Relaxed structures from a DFT study of these cases:
- a (110) superlattice of perovskite SrTiO3 and LaScO3; 1 and 1 cation planes in turn, stress-free
- perovskite LaScO3; stress-free

They can include metastable forms, forms that only their symmetry keeps from distorting, and reference structures, such as a clean host or a free molecule. Many lattices were held, and may come from another functional. Learned potentials proposed many of the starting structures, and made any amorphous part.

A crystal, started in the perovskite structure (LaScSrTiO6), loosely relaxed in PBEsol with the lattice free:
{"group": "P2_1/c", "cell": {"a": 7.924, "b": 7.929, "c": 11.147, "beta": 134.68}, "sites": [["La", "4e", 0.0009, 0.7491, 0.4872], ["O", "4e", 0.0725, 0.2424, 0.7781], ["O", "4e", 0.2067, 0.5366, 0.7154], ["O", "4e", 0.2085, 0.5447, 0.2171], ["O", "4e", 0.259, 0.5451, 0.4897], ["O", "4e", 0.2592, 0.5358, 0.9894], ["O", "4e", 0.4148, 0.2498, 0.2034], ["Sc", "4e", 0.4992, 0.5001, 0.2502], ["Sr", "4e", 0.4888, 0.7466, 0.9826], ["Ti", "4e", 0.0053, 0.0098, 0.7528]]}

A crystal, started in the perovskite structure (LaScSrTiO6), relaxed in r2SCAN+rVV10 with the lattice free:
{"group": "P2_1", "cell": {"a": 5.581, "b": 7.951, "c": 5.657, "beta": 90.08}, "sites": [["La", "2a", 0.0211, 0.4955, 0.4994], ["O", "2a", 0.004, 0.0007, 0.9179], ["O", "2a", 0.2271, 0.2122, 0.2905], ["O", "2a", 0.2299, 0.7922, 0.2883], ["O", "2a", 0.2762, 0.2905, 0.7561], ["O", "2a", 0.2785, 0.7152, 0.7567], ["O", "2a", 0.485, 0.5055, 0.4302], ["Sc", "2a", 0.0006, 0.75, 0], ["Sr", "2a", 0.4807, 0.9978, 0.0103], ["Ti", "2a", 0.4997, 0.2379, 0.5037]]}

A crystal, started in the perovskite structure (LaScSrTiO6), relaxed in LDA with the lattice free:
{"group": "P2_1", "cell": {"a": 5.522, "b": 7.841, "c": 5.593, "beta": 90.06}, "sites": [["La", "2a", 0.0256, 0.4967, 0.5006], ["O", "2a", 0.0084, 0.0006, 0.9156], ["O", "2a", 0.2236, 0.2122, 0.2928], ["O", "2a", 0.2262, 0.7914, 0.291], ["O", "2a", 0.2789, 0.2924, 0.7592], ["O", "2a", 0.281, 0.712, 0.7599], ["O", "2a", 0.4854, 0.5036, 0.429], ["Sc", "2a", 0.0006, 0.7501, 0], ["Sr", "2a", 0.4764, 0.9982, 0.0099], ["Ti", "2a", 0.4995, 0.2402, 0.503]]}

A crystal, started in the perovskite structure (LaScSrTiO6), loosely relaxed in PBEsol with the lattice free:
{"group": "P2_1", "cell": {"a": 5.572, "b": 7.932, "c": 5.635, "beta": 90.02}, "sites": [["La", "2a", 0.026, 0.4944, 0.0007], ["O", "2a", 0.0078, 0.9997, 0.4149], ["O", "2a", 0.2236, 0.2106, 0.7934], ["O", "2a", 0.2267, 0.7919, 0.7911], ["O", "2a", 0.2786, 0.2922, 0.2585], ["O", "2a", 0.2812, 0.7115, 0.2594], ["O", "2a", 0.4838, 0.5045, 0.9275], ["Sc", "2a", 0.0008, 0.7489, 0.5], ["Sr", "2a", 0.4766, 0.9965, 0.5114], ["Ti", "2a", 0.4995, 0.2362, 0.004]]}

A crystal, started in the perovskite structure (4 La, 24 O, 4 Sc, 4 Sr and 4 Ti atoms), loosely relaxed in PBEsol with the lattice free:
40
Lattice="7.9276 -0.048 -0.015 -0.048 7.9028 0.0021 -0.015 0.0021 7.9525" pbc="T T T"
La 3.799 -0.01 0.114
Sr 7.801 -0.032 0.151
O 5.669 0.028 1.615
O 3.841 5.673 1.642
O 4.036 2.184 1.727
O 1.578 4.009 1.715
Sc 1.969 1.964 1.985
Sc 5.904 5.88 1.975
Ti 5.917 1.913 2.063
Ti 1.959 5.904 2.082
O 7.83 1.678 2.186
O 2.319 7.814 2.236
O 6.205 3.835 2.313
O 0.044 6.166 2.266
O 5.676 1.629 3.934
La 0.131 3.925 3.907
Sr 4.055 3.902 3.85
O 2.201 5.597 3.922
O 2.127 2.338 3.966
O 5.558 6.214 3.959
La 3.852 7.841 4.147
Sr 7.743 7.855 4.061
O 1.784 7.803 5.56
O 7.84 2.253 5.718
O 5.651 3.826 5.709
O 0.029 5.612 5.668
Ti 5.937 1.937 6.034
Sc 1.959 1.96 5.961
Sc 5.904 5.879 5.95
Ti 1.917 5.935 6.065
O 6.213 0.037 6.16
O 4.01 1.606 6.161
O 3.842 6.227 6.215
O 2.085 4.024 6.32
La 0.01 3.967 7.848
O 1.789 1.588 7.947
O 6.166 2.23 7.904
Sr 4.048 3.914 7.862
O 6.236 5.541 7.934
O 1.667 6.239 7.906
